Relaxed crystal structures

Ta2BC (Cmcm), relaxed in r2SCAN:
{"group": "Cmcm", "cell": {"a": 3.209, "b": 18, "c": 3.133}, "sites": [["Ta", "4c", 0, 0.0719, 0.25], ["Ta", "4c", 0, 0.3088, 0.25], ["B", "4c", 0, 0.4727, 0.25], ["C", "4c", 0, 0.1898, 0.25]]}

MgB2C (Cmmm), relaxed in r2SCAN:
{"group": "Cmmm", "cell": {"a": 2.814, "b": 15.027, "c": 3.555}, "sites": [["Mg", "4j", 0, 0.1568, 0.5], ["B", "4i", 0, 0.0552, 0], ["B", "4i", 0, 0.2809, 0], ["C", "4i", 0, 0.3888, 0]]}

Li2BC (R3m), relaxed in r2SCAN:
{"group": "R3m", "cell": {"a": 2.758, "c": 18.212}, "sites": [["Li", "3a", 0, 0, 0.0965], ["Li", "3a", 0, 0, 0.9125], ["B", "3a", 0, 0, 0.3378], ["C", "3a", 0, 0, 0.6712]]}

Li2BC (P-6m2), relaxed in r2SCAN:
{"group": "P-6m2", "cell": {"a": 2.759, "c": 12.148}, "sites": [["Li", "1a", 0, 0, 0], ["Li", "2g", 0, 0, 0.2803], ["Li", "1f", "2/3", "1/3", 0.5], ["B", "2h", "1/3", "2/3", 0.1444], ["C", "2i", "2/3", "1/3", 0.1456]]}

Mg2BC (R3m), relaxed in r2SCAN:
{"group": "R3m", "cell": {"a": 2.885, "c": 19.137}, "sites": [["Mg", "3a", 0, 0, 0.0952], ["Mg", "3a", 0, 0, 0.8968], ["B", "3a", 0, 0, 0.3286], ["C", "3a", 0, 0, 0.6639]]}

Mg2BeC (R3m), relaxed in r2SCAN:
{"group": "R3m", "cell": {"a": 3.172, "c": 17.62}, "sites": [["Mg", "3a", 0, 0, 0.0952], ["Mg", "3a", 0, 0, 0.9105], ["Be", "3a", 0, 0, 0.3363], ["C", "3a", 0, 0, 0.6711]]}

Li2BC (R3m), relaxed in PBEsol:
{"group": "R3m", "cell": {"a": 2.757, "c": 17.96}, "sites": [["Li", "3a", 0, 0, 0.092], ["Li", "3a", 0, 0, 0.9089], ["B", "3a", 0, 0, 0.3338], ["C", "3a", 0, 0, 0.6672]]}

Li2AlC (R3m), relaxed in r2SCAN:
{"group": "R3m", "cell": {"a": 3.342, "c": 19.752}, "sites": [["Li", "3a", 0, 0, 0.088], ["Li", "3a", 0, 0, 0.8908], ["Al", "3a", 0, 0, 0.3266], ["C", "3a", 0, 0, 0.6649]]}

Li2AlC (R3m), no spin, relaxed in r2SCAN:
{"group": "R3m", "cell": {"a": 3.352, "c": 19.732}, "sites": [["Li", "3a", 0, 0, 0.088], ["Li", "3a", 0, 0, 0.5601], ["Al", "3a", 0, 0, 0.3321], ["C", "3a", 0, 0, 0.6772]]}

Al2BC (P3m1), relaxed in r2SCAN:
{"group": "P3m1", "cell": {"a": 2.762, "c": 6.922}, "sites": [["Al", "1c", "2/3", "1/3", 0.321], ["Al", "1b", "1/3", "2/3", 0.6672], ["B", "1b", "1/3", "2/3", 1.0183], ["C", "1c", "2/3", "1/3", 0.0175]]}

Al2BC (R3m), no spin, relaxed in r2SCAN:
{"group": "R3m", "cell": {"a": 2.745, "c": 19.847}, "sites": [["Al", "3a", 0, 0, 0.102], ["Al", "3a", 0, 0, 0.8848], ["B", "3a", 0, 0, 0.3143], ["C", "3a", 0, 0, 0.6392]]}

Mg2BC (P63/mmc), relaxed in r2SCAN:
{"group": "P6_3/mmc", "cell": {"a": 2.885, "c": 12.807}, "sites": [["Mg", "4f", "1/3", "2/3", 0.6018], ["B", "2b", 0, 0, 0.25], ["C", "2c", "1/3", "2/3", 0.25]]}
